Relaxed structures: Im-3m Ta(100) on I41/a CaWO4(001)

5 cells of Ta(100) on 2 of CaWO4(001), with [012] along [110]; the film is strained by +0.3% and +0.3% in the plane and −0.3% along its normal. The learned potential PET-MAD placed the film on the substrate, for up to three pairs of terminations. DFT then relaxed up to 6 Å on each side of the interface, with the rest of the substrate held and the rest of the film rigid, and the same atoms of each slab alone.

The interface (Ca14O56Ta35W14), relaxed in r2SCAN+rVV10:
119
Lattice="5.2217 5.2217 0 -5.2217 5.2217 0 0 0 44.8" pbc="T T F"
O -0.893 1.166 7.147
O 0.888 4.069 7.146
O -0.893 6.388 7.147
O 0.888 9.291 7.146
W -0.005 0.004 8.131
W -0.005 5.226 8.131
Ca 2.607 2.612 8.155
Ca 2.607 7.833 8.155
O -1.293 4.314 9.031
O 3.929 4.314 9.031
O -3.935 6.133 9.033
O 1.287 6.133 9.033
O -1.254 1.751 9.945
O 1.252 3.473 9.947
O -1.254 6.973 9.945
O 1.252 8.695 9.947
W -0.001 2.611 10.894
Ca -2.612 5.222 10.886
Ca 2.609 5.222 10.886
W -0.001 7.832 10.894
O 0.816 1.363 11.873
O -0.818 3.86 11.873
O 0.816 6.584 11.873
O -0.818 9.082 11.873
O -3.429 3.871 12.758
O 1.793 3.87 12.758
O -1.793 6.573 12.758
O 3.429 6.573 12.758
Ca 0 0 13.736
W -2.611 2.611 13.736
W 2.611 2.611 13.736
Ca 0 5.222 13.736
O 1.351 1.793 14.714
O -1.351 3.429 14.714
O 1.351 7.014 14.714
O -1.351 8.651 14.714
O -3.871 4.404 15.573
O 1.351 4.404 15.573
O -1.351 6.04 15.573
O 3.87 6.04 15.573
Ca 0 2.611 16.551
W -2.611 5.222 16.551
W 2.611 5.222 16.551
Ca 0 7.833 16.551
O -1.793 3.962 17.529
O 3.429 3.962 17.529
O -3.429 6.481 17.529
O 1.793 6.481 17.529
O -0.818 1.26 18.387
O 0.818 3.962 18.387
O -0.818 6.481 18.387
O 0.818 9.184 18.387
W 0 0 19.365
Ca -2.611 2.611 19.365
Ca 2.611 2.611 19.365
W 0 5.222 19.365
O -1.26 4.404 20.343
O 3.962 4.403 20.343
O -3.962 6.04 20.343
O 1.26 6.04 20.343
O -1.195 1.828 21.224
O -1.314 6.964 21.171
O 1.254 8.646 21.18
O 1.219 3.474 21.541
Ca -2.606 5.131 22.126
Ca 2.626 5.323 22.137
W -0.055 7.826 22.106
W 0 2.471 22.411
O 1.04 1.229 23.143
O 0.66 6.536 23.116
O -0.995 9.002 23.056
O -0.71 3.808 23.535
O 3.726 6.685 23.83
O -3.428 3.853 23.971
W -2.169 2.922 24.848
Ca -0.118 10.19 24.846
Ca 0.29 5.629 25.216
O -1.868 5.776 25.815
O 2.017 6.932 25.866
O -0.857 8.276 25.917
O 0.762 1.369 26.04
O 1.667 3.987 25.965
W -2.69 7.489 26.303
O -1.318 3.423 26.452
Ta -1.678 5.141 27.715
Ta 2.569 7.361 27.773
Ta -0.561 8.425 27.878
Ta 0.505 1.097 27.963
Ta 1.485 4.182 27.976
Ta -3.688 4.162 29.45
Ta 3.589 5.29 29.446
Ta 0.462 6.266 29.405
Ta -2.634 7.302 29.513
Ta -0.58 3.131 29.603
Ta 0.503 1.036 31.131
Ta 1.548 4.191 31.125
Ta -1.602 5.241 31.105
Ta 2.547 7.306 31.11
Ta -0.557 8.339 31.075
Ta -0.532 3.124 32.763
Ta -3.665 4.169 32.763
Ta 3.646 5.213 32.763
Ta 0.513 6.257 32.763
Ta -2.62 7.302 32.763
Ta 0.51 1.034 34.435
Ta 1.555 4.167 34.435
Ta -1.578 5.211 34.435
Ta 2.599 7.3 34.435
Ta -0.534 8.344 34.435
Ta -0.537 3.121 36.099
Ta -3.67 4.166 36.099
Ta 3.64 5.21 36.099
Ta 0.507 6.254 36.099
Ta -2.626 7.299 36.099
Ta 0.506 1.033 37.531
Ta 1.55 4.166 37.531
Ta -1.583 5.21 37.531
Ta 2.595 7.299 37.531
Ta -0.538 8.343 37.531

The strained slab of Im-3m Ta(100) alone (Ta35), relaxed in r2SCAN+rVV10:
35
Lattice="5.2217 5.2217 0 -5.2217 5.2217 0 0 0 23.04" pbc="T T F"
Ta 0.532 1.225 6.742
Ta 1.577 4.358 6.742
Ta -1.556 5.403 6.742
Ta 2.621 7.491 6.742
Ta -0.512 8.536 6.742
Ta -0.511 3.314 8.156
Ta -3.644 4.359 8.156
Ta 3.666 5.403 8.156
Ta 0.533 6.447 8.156
Ta -2.6 7.492 8.156
Ta 0.533 1.226 9.795
Ta 1.578 4.359 9.795
Ta -1.555 5.403 9.795
Ta 2.622 7.492 9.795
Ta -0.511 8.536 9.795
Ta -0.511 3.314 11.516
Ta -3.644 4.359 11.516
Ta 3.667 5.403 11.516
Ta 0.534 6.447 11.516
Ta -2.599 7.492 11.516
Ta 0.531 1.224 13.188
Ta 1.576 4.357 13.188
Ta -1.557 5.401 13.188
Ta 2.62 7.49 13.188
Ta -0.513 8.534 13.188
Ta -0.516 3.311 14.852
Ta -3.649 4.356 14.852
Ta 3.661 5.4 14.852
Ta 0.528 6.444 14.852
Ta -2.605 7.489 14.852
Ta 0.527 1.223 16.284
Ta 1.571 4.356 16.284
Ta -1.562 5.4 16.284
Ta 2.616 7.489 16.284
Ta -0.517 8.533 16.284
